Relaxed structures from a DFT study of interstitial B at the 1/2⟨110⟩ edge dislocation in Ir (Fm-3m)

They can include metastable forms and reference structures, such as a clean host or a free molecule. Learned potentials proposed many of the starting structures, and made any amorphous part.

The defect in the dipole's cell (BIr744), relaxed in PBEsol with the first 494 atoms held:
745
Lattice="42.242 0 0 0.0701 26.5451 2.3458 0 0 9.383" pbc="T T T"
Ir 2.668 1.22 0.73
Ir 16.853 1.278 0.72
Ir 5.489 1.352 0.706
Ir 8.315 1.439 0.677
Ir 11.181 1.449 0.669
Ir 14.026 1.4 0.69
Ir 33.63 7.372 0.733
Ir 36.332 7.435 0.734
Ir 25.526 7.457 0.736
Ir 39.026 7.532 0.736
Ir 22.84 7.565 0.741
Ir 41.702 7.654 0.747
Ir 42.103 1.085 0.75
Ir 20.177 7.7 0.76
Ir 2.107 7.796 0.775
Ir 17.555 7.863 0.803
Ir 4.707 7.96 0.83
Ir 7.276 8.044 0.896
Ir 9.841 8.022 0.949
Ir 12.414 8.031 0.931
Ir 14.977 8.009 0.867
Ir 6.8 3.602 1.431
Ir 9.733 3.622 1.377
Ir 12.665 3.618 1.392
Ir 40.616 3.198 1.523
Ir 1.162 3.329 1.503
Ir 18.383 3.382 1.49
Ir 3.962 3.468 1.474
Ir 15.565 3.534 1.456
Ir 26.924 9.634 1.507
Ir 29.598 9.582 1.502
Ir 32.273 9.576 1.502
Ir 34.949 9.616 1.505
Ir 24.257 9.728 1.515
Ir 37.622 9.698 1.511
Ir 40.283 9.813 1.522
Ir 0.686 9.95 1.541
Ir 21.604 9.854 1.529
Ir 40.096 16.521 1.542
Ir 18.97 10.005 1.554
Ir 3.313 10.1 1.57
Ir 5.931 10.223 1.606
Ir 13.737 10.248 1.623
Ir 16.351 10.158 1.589
Ir 8.541 10.271 1.633
Ir 11.137 10.272 1.638
Ir 0.492 16.664 1.564
Ir 19.172 16.71 1.567
Ir 3.149 16.787 1.577
Ir 16.514 16.827 1.579
Ir 5.818 16.881 1.584
Ir 8.494 16.936 1.588
Ir 11.169 16.945 1.59
Ir 13.844 16.908 1.586
Ir 8.284 5.759 2.011
Ir 11.192 5.761 1.983
Ir 14.15 5.728 2.069
Ir 17.116 5.632 2.23
Ir 5.264 5.703 2.182
Ir 39.138 5.327 2.3
Ir 41.892 5.447 2.288
Ir 19.923 5.49 2.277
Ir 2.424 5.579 2.26
Ir 28.289 11.823 2.272
Ir 30.942 11.795 2.265
Ir 33.597 11.81 2.27
Ir 25.635 11.898 2.285
Ir 36.253 11.873 2.282
Ir 22.99 12.017 2.301
Ir 38.904 11.98 2.296
Ir 41.544 12.115 2.315
Ir 20.355 12.164 2.323
Ir 1.937 12.261 2.339
Ir 41.312 18.822 2.337
Ir 40.864 25.39 2.347
Ir 1.424 25.523 2.329
Ir 4.221 25.648 2.309
Ir 18.241 25.573 2.321
Ir 7.017 25.749 2.291
Ir 15.44 25.696 2.301
Ir 9.823 25.798 2.282
Ir 12.638 25.779 2.285
Ir 17.726 12.317 2.352
Ir 4.569 12.395 2.368
Ir 15.094 12.433 2.383
Ir 7.204 12.476 2.398
Ir 9.835 12.503 2.415
Ir 12.462 12.49 2.409
Ir 1.739 18.95 2.353
Ir 17.926 18.993 2.353
Ir 4.428 19.056 2.357
Ir 7.128 19.131 2.358
Ir 15.235 19.091 2.356
Ir 9.832 19.166 2.358
Ir 12.534 19.152 2.358
Ir 6.901 1.404 3.036
Ir 12.611 1.437 3.022
Ir 9.741 1.451 3.015
Ir 34.894 14.053 3.044
Ir 40.702 1.019 3.105
Ir 1.263 1.153 3.086
Ir 18.266 1.205 3.077
Ir 4.078 1.289 3.065
Ir 15.44 1.345 3.052
Ir 34.981 7.399 3.079
Ir 24.181 7.507 3.083
Ir 37.68 7.48 3.08
Ir 21.505 7.63 3.094
Ir 40.367 7.59 3.086
Ir 0.788 7.722 3.104
Ir 18.86 7.777 3.123
Ir 3.413 7.877 3.145
Ir 37.529 14.145 3.074
Ir 21.742 14.33 3.109
Ir 40.161 14.284 3.102
Ir 0.554 14.429 3.126
Ir 19.109 14.479 3.132
Ir 3.196 14.561 3.144
Ir 16.465 14.604 3.149
Ir 0.226 21.094 3.146
Ir 2.979 21.211 3.135
Ir 5.723 21.307 3.128
Ir 13.938 21.339 3.125
Ir 16.682 21.254 3.132
Ir 8.463 21.368 3.123
Ir 11.2 21.38 3.123
Ir 16.264 7.949 3.179
Ir 5.994 8.019 3.209
Ir 13.695 8.034 3.247
Ir 5.849 14.661 3.157
Ir 8.505 14.715 3.168
Ir 11.159 14.723 3.171
Ir 13.813 14.687 3.163
Ir 8.557 8.041 3.273
Ir 11.129 8.018 3.297
Ir 8.262 3.624 3.741
Ir 11.193 3.619 3.722
Ir 19.783 3.308 3.849
Ir 2.56 3.398 3.836
Ir 5.374 3.54 3.803
Ir 16.979 3.456 3.82
Ir 14.134 3.597 3.773
Ir 28.261 9.602 3.85
Ir 30.936 9.573 3.847
Ir 33.611 9.59 3.849
Ir 39.225 3.137 3.877
Ir 42.009 3.262 3.859
Ir 25.59 9.676 3.856
Ir 36.286 9.652 3.853
Ir 22.928 9.787 3.867
Ir 38.954 9.752 3.861
Ir 20.285 9.927 3.886
Ir 41.608 9.879 3.876
Ir 2.001 10.024 3.9
Ir 17.659 10.085 3.916
Ir 4.623 10.17 3.934
Ir 38.783 16.446 3.872
Ir 20.495 16.641 3.904
Ir 41.413 16.594 3.9
Ir 1.818 16.728 3.917
Ir 4.482 16.838 3.927
Ir 17.845 16.773 3.92
Ir 7.156 16.914 3.933
Ir 9.832 16.946 3.935
Ir 12.507 16.933 3.934
Ir 15.18 16.873 3.929
Ir 40.962 23.214 3.93
Ir 1.507 23.342 3.911
Ir 18.154 23.39 3.906
Ir 4.286 23.459 3.897
Ir 7.058 23.548 3.886
Ir 15.374 23.501 3.892
Ir 9.83 23.593 3.882
Ir 12.601 23.575 3.884
Ir 15.043 10.213 3.953
Ir 7.238 10.257 3.968
Ir 9.84 10.274 3.984
Ir 12.435 10.265 3.979
Ir 9.744 5.763 4.33
Ir 6.777 5.737 4.43
Ir 12.648 5.752 4.35
Ir 15.676 5.691 4.517
Ir 37.765 5.274 4.65
Ir 21.305 5.423 4.634
Ir 40.514 5.385 4.641
Ir 1.031 5.513 4.623
Ir 3.833 5.646 4.58
Ir 18.526 5.561 4.604
Ir 29.616 11.803 4.613
Ir 32.269 11.797 4.612
Ir 34.925 11.836 4.621
Ir 26.962 11.855 4.624
Ir 37.58 11.921 4.634
Ir 24.311 11.953 4.638
Ir 5.619 25.703 4.646
Ir 14.04 25.745 4.637
Ir 8.418 25.781 4.63
Ir 11.232 25.798 4.628
Ir 40.225 12.045 4.651
Ir 21.671 12.089 4.657
Ir 0.62 12.187 4.672
Ir 19.04 12.241 4.683
Ir 3.253 12.332 4.699
Ir 5.886 12.443 4.729
Ir 16.41 12.382 4.713
Ir 13.778 12.468 4.744
Ir 39.99 18.75 4.668
Ir 0.401 18.888 4.692
Ir 19.265 18.933 4.693
Ir 3.081 19.006 4.701
Ir 16.582 19.046 4.701
Ir 5.777 19.098 4.703
Ir 13.885 19.127 4.703
Ir 8.48 19.154 4.704
Ir 11.183 19.165 4.704
Ir 42.266 25.457 4.684
Ir 2.823 25.587 4.665
Ir 16.84 25.638 4.656
Ir 8.52 12.495 4.755
Ir 11.148 12.501 4.761
Ir 42.103 1.085 5.442
Ir 2.668 1.22 5.422
Ir 16.853 1.279 5.411
Ir 5.489 1.353 5.398
Ir 8.315 1.439 5.369
Ir 11.181 1.449 5.36
Ir 14.027 1.4 5.381
Ir 33.63 7.372 5.425
Ir 36.332 7.435 5.425
Ir 25.526 7.457 5.427
Ir 39.026 7.532 5.428
Ir 22.84 7.565 5.433
Ir 41.702 7.653 5.439
Ir 36.212 14.091 5.404
Ir 38.845 14.211 5.434
Ir 23.057 14.252 5.441
Ir 20.177 7.7 5.451
Ir 2.107 7.796 5.467
Ir 17.555 7.863 5.494
Ir 4.706 7.96 5.521
Ir 20.427 14.406 5.467
Ir 41.478 14.357 5.46
Ir 1.874 14.498 5.481
Ir 17.789 14.546 5.487
Ir 4.521 14.617 5.497
Ir 7.177 14.694 5.509
Ir 9.832 14.725 5.517
Ir 12.485 14.711 5.514
Ir 15.139 14.652 5.502
Ir 41.089 21.03 5.501
Ir 1.604 21.155 5.486
Ir 18.057 21.2 5.483
Ir 4.352 21.263 5.477
Ir 7.094 21.343 5.471
Ir 15.309 21.3 5.474
Ir 9.832 21.38 5.468
Ir 12.568 21.366 5.469
Ir 7.276 8.044 5.588
Ir 9.841 8.022 5.641
Ir 12.414 8.031 5.622
Ir 14.977 8.009 5.559
Ir 15.564 3.534 6.148
Ir 6.8 3.602 6.122
Ir 9.733 3.622 6.068
Ir 12.665 3.618 6.084
Ir 40.616 3.198 6.214
Ir 1.162 3.329 6.194
Ir 18.384 3.381 6.181
Ir 3.962 3.468 6.166
Ir 26.924 9.634 6.198
Ir 29.598 9.582 6.194
Ir 32.273 9.576 6.193
Ir 34.949 9.616 6.197
Ir 24.257 9.728 6.206
Ir 37.622 9.698 6.203
Ir 40.283 9.813 6.213
Ir 0.686 9.95 6.232
Ir 21.604 9.854 6.221
Ir 18.97 10.005 6.245
Ir 40.096 16.521 6.234
Ir 2.897 23.403 6.249
Ir 16.763 23.449 6.244
Ir 5.673 23.508 6.236
Ir 13.988 23.544 6.232
Ir 8.444 23.577 6.229
Ir 11.215 23.592 6.228
Ir 3.313 10.1 6.262
Ir 5.931 10.223 6.298
Ir 13.737 10.248 6.314
Ir 16.351 10.158 6.28
Ir 8.541 10.271 6.324
Ir 11.137 10.272 6.33
Ir 0.492 16.664 6.256
Ir 19.172 16.71 6.259
Ir 3.149 16.787 6.269
Ir 16.514 16.827 6.271
Ir 5.818 16.881 6.276
Ir 8.494 16.936 6.28
Ir 11.169 16.945 6.281
Ir 13.844 16.908 6.277
Ir 0.115 23.28 6.266
Ir 8.284 5.759 6.702
Ir 11.192 5.761 6.675
Ir 14.15 5.728 6.76
Ir 17.116 5.632 6.922
Ir 5.264 5.703 6.873
Ir 39.138 5.327 6.992
Ir 41.892 5.447 6.98
Ir 19.923 5.49 6.968
Ir 2.424 5.579 6.952
Ir 28.289 11.823 6.963
Ir 30.942 11.795 6.957
Ir 33.597 11.81 6.962
Ir 25.635 11.898 6.976
Ir 36.253 11.873 6.973
Ir 22.99 12.017 6.993
Ir 38.904 11.98 6.988
Ir 41.544 12.115 7.006
Ir 20.355 12.164 7.015
Ir 1.936 12.261 7.031
Ir 17.726 12.317 7.043
Ir 41.312 18.822 7.029
Ir 1.739 18.95 7.044
Ir 17.926 18.993 7.044
Ir 4.428 19.056 7.048
Ir 7.128 19.131 7.049
Ir 15.235 19.091 7.048
Ir 9.832 19.166 7.05
Ir 12.534 19.152 7.049
Ir 40.864 25.39 7.039
Ir 1.424 25.523 7.02
Ir 4.221 25.648 7.001
Ir 18.241 25.573 7.013
Ir 7.017 25.749 6.983
Ir 15.441 25.696 6.992
Ir 9.823 25.798 6.973
Ir 12.638 25.779 6.977
Ir 4.569 12.395 7.059
Ir 15.094 12.433 7.075
Ir 7.204 12.476 7.089
Ir 9.835 12.503 7.106
Ir 12.462 12.49 7.101
Ir 15.44 1.345 7.743
Ir 6.901 1.405 7.728
Ir 12.611 1.437 7.714
Ir 9.741 1.451 7.706
Ir 34.894 14.053 7.735
Ir 40.702 1.019 7.797
Ir 1.264 1.153 7.778
Ir 18.266 1.205 7.769
Ir 4.078 1.289 7.756
Ir 34.981 7.399 7.771
Ir 24.181 7.507 7.775
Ir 37.68 7.48 7.772
Ir 21.505 7.63 7.786
Ir 40.367 7.59 7.777
Ir 0.788 7.722 7.796
Ir 18.86 7.777 7.815
Ir 3.413 7.877 7.837
Ir 37.529 14.145 7.766
Ir 21.742 14.33 7.801
Ir 40.161 14.284 7.794
Ir 0.554 14.429 7.817
Ir 19.109 14.479 7.824
Ir 3.196 14.561 7.835
Ir 16.465 14.604 7.841
Ir 5.849 14.661 7.849
Ir 0.226 21.094 7.838
Ir 2.979 21.211 7.827
Ir 5.723 21.307 7.819
Ir 13.938 21.339 7.817
Ir 16.682 21.254 7.824
Ir 8.463 21.368 7.815
Ir 11.2 21.38 7.814
Ir 16.264 7.949 7.87
Ir 5.994 8.019 7.9
Ir 13.695 8.034 7.938
Ir 8.505 14.715 7.86
Ir 11.159 14.723 7.863
Ir 13.813 14.687 7.855
Ir 8.558 8.041 7.964
Ir 11.129 8.018 7.988
Ir 8.262 3.625 8.433
Ir 11.194 3.619 8.413
Ir 19.783 3.308 8.541
Ir 2.56 3.398 8.527
Ir 5.374 3.54 8.494
Ir 16.979 3.456 8.511
Ir 14.134 3.597 8.465
Ir 28.261 9.602 8.542
Ir 30.935 9.573 8.539
Ir 33.611 9.59 8.54
Ir 25.59 9.676 8.547
Ir 36.286 9.652 8.545
Ir 39.225 3.137 8.568
Ir 42.009 3.262 8.551
Ir 22.928 9.787 8.558
Ir 38.954 9.752 8.553
Ir 20.285 9.927 8.577
Ir 41.608 9.879 8.567
Ir 2.001 10.024 8.591
Ir 17.659 10.085 8.608
Ir 4.623 10.17 8.625
Ir 15.043 10.213 8.644
Ir 38.783 16.446 8.564
Ir 20.495 16.641 8.596
Ir 41.413 16.594 8.592
Ir 1.818 16.728 8.609
Ir 4.482 16.838 8.619
Ir 17.845 16.773 8.612
Ir 7.156 16.914 8.624
Ir 9.832 16.946 8.627
Ir 12.507 16.933 8.625
Ir 15.18 16.873 8.62
Ir 40.962 23.214 8.622
Ir 1.507 23.342 8.603
Ir 18.154 23.39 8.598
Ir 4.286 23.459 8.588
Ir 7.058 23.548 8.577
Ir 15.374 23.501 8.583
Ir 9.83 23.593 8.574
Ir 12.601 23.575 8.575
Ir 7.238 10.257 8.659
Ir 9.84 10.274 8.675
Ir 12.435 10.265 8.671
Ir 9.744 5.764 9.022
Ir 12.648 5.752 9.041
Ir 6.776 5.737 9.122
Ir 15.676 5.691 9.209
Ir 37.765 5.274 9.342
Ir 21.305 5.423 9.326
Ir 40.515 5.385 9.332
Ir 1.031 5.513 9.315
Ir 3.833 5.646 9.271
Ir 18.526 5.561 9.295
Ir 29.616 11.803 9.304
Ir 32.269 11.797 9.303
Ir 34.925 11.836 9.313
Ir 26.962 11.855 9.315
Ir 37.58 11.921 9.326
Ir 24.311 11.953 9.33
Ir 40.225 12.045 9.342
Ir 21.671 12.089 9.349
Ir 16.84 25.638 9.348
Ir 5.619 25.703 9.337
Ir 14.04 25.745 9.329
Ir 8.418 25.781 9.322
Ir 11.232 25.798 9.319
Ir 0.62 12.187 9.363
Ir 19.04 12.241 9.374
Ir 3.253 12.332 9.39
Ir 5.886 12.443 9.421
Ir 16.41 12.382 9.404
Ir 8.52 12.495 9.446
Ir 13.777 12.468 9.436
Ir 39.99 18.75 9.36
Ir 0.401 18.888 9.384
Ir 19.265 18.933 9.385
Ir 3.081 19.006 9.393
Ir 16.582 19.046 9.392
Ir 5.777 19.098 9.395
Ir 13.885 19.127 9.395
Ir 8.48 19.154 9.395
Ir 11.183 19.165 9.395
Ir 42.266 25.457 9.375
Ir 2.823 25.587 9.356
Ir 11.148 12.501 9.452
Ir 36.212 14.091 10.096
Ir 38.845 14.211 10.126
Ir 23.057 14.252 10.132
Ir 20.427 14.406 10.159
Ir 41.478 14.357 10.152
Ir 1.874 14.498 10.172
Ir 17.789 14.546 10.179
Ir 4.521 14.617 10.188
Ir 7.177 14.694 10.201
Ir 9.832 14.725 10.209
Ir 12.485 14.711 10.206
Ir 15.139 14.652 10.194
Ir 41.089 21.03 10.192
Ir 1.604 21.155 10.178
Ir 18.057 21.2 10.175
Ir 4.352 21.263 10.168
Ir 7.094 21.343 10.162
Ir 15.309 21.3 10.166
Ir 9.832 21.38 10.16
Ir 12.568 21.366 10.161
Ir 2.897 23.403 10.941
Ir 16.763 23.449 10.936
Ir 5.673 23.508 10.928
Ir 13.988 23.544 10.924
Ir 8.444 23.577 10.92
Ir 11.215 23.592 10.92
Ir 0.115 23.28 10.957
Ir 22.476 1.001 0.748
Ir 19.668 1.14 0.739
Ir 30.925 7.345 0.731
Ir 28.225 7.374 0.731
Ir 28.104 0.698 0.773
Ir 30.895 0.65 0.784
Ir 25.282 0.849 0.756
Ir 33.738 0.756 0.797
Ir 36.527 0.855 0.784
Ir 39.314 0.964 0.768
Ir 29.524 2.896 1.539
Ir 32.286 2.907 1.541
Ir 26.757 2.976 1.528
Ir 35.07 2.993 1.545
Ir 23.973 3.107 1.52
Ir 37.843 3.09 1.537
Ir 21.181 3.243 1.51
Ir 29.659 16.233 1.47
Ir 32.246 16.226 1.469
Ir 27.051 16.297 1.489
Ir 34.855 16.265 1.488
Ir 24.437 16.418 1.521
Ir 37.471 16.378 1.516
Ir 21.813 16.566 1.547
Ir 28.42 18.44 2.214
Ir 33.516 18.431 2.22
Ir 30.958 18.494 2.185
Ir 30.913 5.12 2.307
Ir 25.442 5.238 2.298
Ir 28.182 5.15 2.303
Ir 33.646 5.152 2.307
Ir 36.392 5.232 2.307
Ir 22.687 5.359 2.291
Ir 36.08 18.526 2.267
Ir 25.856 18.587 2.271
Ir 23.237 18.716 2.313
Ir 38.674 18.676 2.31
Ir 20.596 18.865 2.339
Ir 29.503 24.965 2.328
Ir 26.669 25.126 2.341
Ir 23.819 25.303 2.335
Ir 21.027 25.447 2.329
Ir 32.483 25.06 2.414
Ir 35.292 25.16 2.388
Ir 38.083 25.274 2.366
Ir 29.633 14.016 3.033
Ir 32.261 14.01 3.032
Ir 29.503 0.678 3.123
Ir 32.312 0.692 3.137
Ir 26.697 0.764 3.11
Ir 35.141 0.805 3.136
Ir 23.874 0.929 3.099
Ir 37.921 0.908 3.123
Ir 21.071 1.072 3.09
Ir 26.877 7.407 3.078
Ir 29.575 7.353 3.077
Ir 32.275 7.351 3.077
Ir 27.004 14.079 3.056
Ir 24.372 14.188 3.084
Ir 27.565 20.687 3.132
Ir 24.837 20.869 3.13
Ir 22.12 21.005 3.127
Ir 19.401 21.138 3.132
Ir 36.95 20.84 3.209
Ir 39.725 20.964 3.162
Ir 34.136 20.744 3.31
Ir 31.18 20.744 3.499
Ir 29.338 22.583 3.747
Ir 30.946 16.231 3.814
Ir 33.549 16.235 3.824
Ir 28.36 16.264 3.829
Ir 36.163 16.315 3.849
Ir 28.14 2.927 3.881
Ir 30.907 2.894 3.888
Ir 33.673 2.939 3.887
Ir 25.369 3.034 3.869
Ir 36.455 3.04 3.887
Ir 22.579 3.174 3.861
Ir 25.745 16.351 3.852
Ir 23.124 16.487 3.88
Ir 26.428 22.944 3.917
Ir 23.657 23.127 3.913
Ir 20.906 23.268 3.906
Ir 32.676 22.857 4.024
Ir 35.439 22.971 3.987
Ir 38.202 23.089 3.951
Ir 32.235 18.431 4.541
Ir 29.683 18.56 4.535
Ir 26.814 5.187 4.646
Ir 24.066 5.298 4.641
Ir 27.127 18.488 4.594
Ir 34.795 18.469 4.589
Ir 24.544 18.65 4.64
Ir 37.373 18.597 4.638
Ir 29.547 5.127 4.651
Ir 32.279 5.129 4.653
Ir 35.018 5.188 4.652
Ir 21.92 18.79 4.675
Ir 28.029 25.035 4.682
Ir 31.067 24.975 4.705
Ir 25.226 25.218 4.688
Ir 36.693 25.217 4.723
Ir 39.479 25.332 4.701
Ir 22.425 25.378 4.678
Ir 19.629 25.513 4.671
Ir 33.893 25.109 4.751
Ir 25.286 0.847 5.448
Ir 22.476 1 5.441
Ir 19.668 1.14 5.43
Ir 30.925 7.344 5.423
Ir 28.225 7.374 5.423
Ir 28.317 14.043 5.389
Ir 30.944 14.014 5.375
Ir 33.577 14.021 5.385
Ir 25.688 14.126 5.417
Ir 28.097 0.696 5.455
Ir 30.918 0.671 5.478
Ir 33.739 0.756 5.486
Ir 36.53 0.856 5.478
Ir 39.315 0.965 5.46
Ir 26.189 20.755 5.474
Ir 23.476 20.934 5.474
Ir 38.341 20.9 5.525
Ir 20.77 21.074 5.473
B 29.534 23.644 5.528
Ir 35.54 20.792 5.608
Ir 32.698 20.713 5.736
Ir 29.623 20.792 5.863
Ir 29.523 2.897 6.229
Ir 32.291 2.911 6.237
Ir 26.758 2.975 6.221
Ir 35.07 2.994 6.235
Ir 23.975 3.105 6.211
Ir 37.843 3.091 6.229
Ir 21.182 3.242 6.201
Ir 32.243 16.232 6.163
Ir 27.055 16.303 6.188
Ir 29.65 16.258 6.164
Ir 34.854 16.264 6.181
Ir 24.436 16.417 6.212
Ir 37.471 16.378 6.208
Ir 21.811 16.564 6.239
Ir 27.794 22.706 6.336
Ir 25.049 23.036 6.255
Ir 36.826 23.028 6.314
Ir 22.283 23.198 6.256
Ir 39.592 23.152 6.284
Ir 19.525 23.331 6.251
Ir 31.273 22.784 6.446
Ir 34.049 22.918 6.359
Ir 33.518 18.436 6.916
Ir 28.4 18.537 6.897
Ir 30.96 18.497 6.866
Ir 30.912 5.119 6.999
Ir 25.441 5.239 6.989
Ir 28.182 5.15 6.995
Ir 33.649 5.156 6.999
Ir 36.393 5.233 6.998
Ir 22.687 5.359 6.983
Ir 36.082 18.524 6.958
Ir 25.836 18.562 6.956
Ir 23.234 18.722 7.007
Ir 38.674 18.676 7.003
Ir 20.593 18.862 7.031
Ir 26.631 25.113 7.041
Ir 23.824 25.298 7.028
Ir 21.028 25.447 7.02
Ir 32.505 25.063 7.106
Ir 35.298 25.161 7.08
Ir 38.086 25.274 7.059
Ir 29.565 24.991 7.151
Ir 29.631 14.023 7.722
Ir 32.259 14.012 7.724
Ir 27.003 14.076 7.749
Ir 29.5 0.664 7.815
Ir 32.336 0.718 7.84
Ir 26.69 0.777 7.801
Ir 35.135 0.804 7.827
Ir 23.881 0.924 7.788
Ir 37.921 0.908 7.814
Ir 21.073 1.07 7.781
Ir 26.877 7.406 7.769
Ir 29.574 7.352 7.769
Ir 32.274 7.35 7.769
Ir 24.371 14.186 7.776
Ir 24.851 20.849 7.816
Ir 22.129 21.007 7.822
Ir 19.414 21.139 7.825
Ir 36.947 20.84 7.901
Ir 39.725 20.963 7.854
Ir 34.084 20.757 8.03
Ir 31.129 20.722 8.196
Ir 28.143 20.799 8.229
Ir 30.942 16.24 8.505
Ir 33.548 16.236 8.515
Ir 25.746 16.346 8.544
Ir 28.359 16.271 8.515
Ir 36.162 16.314 8.54
Ir 28.142 2.927 8.572
Ir 30.904 2.891 8.579
Ir 25.369 3.037 8.56
Ir 33.683 2.953 8.585
Ir 36.455 3.04 8.578
Ir 22.579 3.174 8.552
Ir 23.126 16.492 8.573
Ir 26.44 22.911 8.598
Ir 23.673 23.124 8.606
Ir 38.203 23.089 8.643
Ir 20.915 23.268 8.6
Ir 35.431 22.968 8.68
Ir 32.589 22.876 8.756
Ir 29.711 22.837 8.854
Ir 32.236 18.429 9.238
Ir 29.673 18.573 9.231
Ir 29.547 5.126 9.345
Ir 32.279 5.129 9.345
Ir 26.813 5.189 9.338
Ir 35.02 5.191 9.345
Ir 24.066 5.296 9.331
Ir 27.125 18.495 9.27
Ir 34.795 18.47 9.278
Ir 24.551 18.649 9.328
Ir 37.372 18.598 9.329
Ir 21.921 18.796 9.366
Ir 28.066 25.023 9.37
Ir 31.064 25.035 9.45
Ir 33.886 25.111 9.44
Ir 25.25 25.212 9.379
Ir 36.688 25.215 9.414
Ir 39.479 25.333 9.394
Ir 22.427 25.377 9.369
Ir 19.632 25.512 9.361
Ir 28.318 14.045 10.079
Ir 30.948 14.004 10.064
Ir 33.577 14.021 10.076
Ir 25.687 14.122 10.109
Ir 26.193 20.778 10.152
Ir 23.486 20.939 10.177
Ir 38.338 20.901 10.217
Ir 20.771 21.076 10.17
Ir 35.534 20.792 10.293
Ir 32.655 20.716 10.446
Ir 29.583 20.8 10.63
Ir 27.812 22.834 10.915
Ir 22.288 23.201 10.947
Ir 19.524 23.332 10.942
Ir 34.025 22.915 11.038
Ir 36.815 23.029 11.004
Ir 25.058 23.055 10.955
Ir 39.589 23.152 10.976
Ir 31.196 22.839 11.124
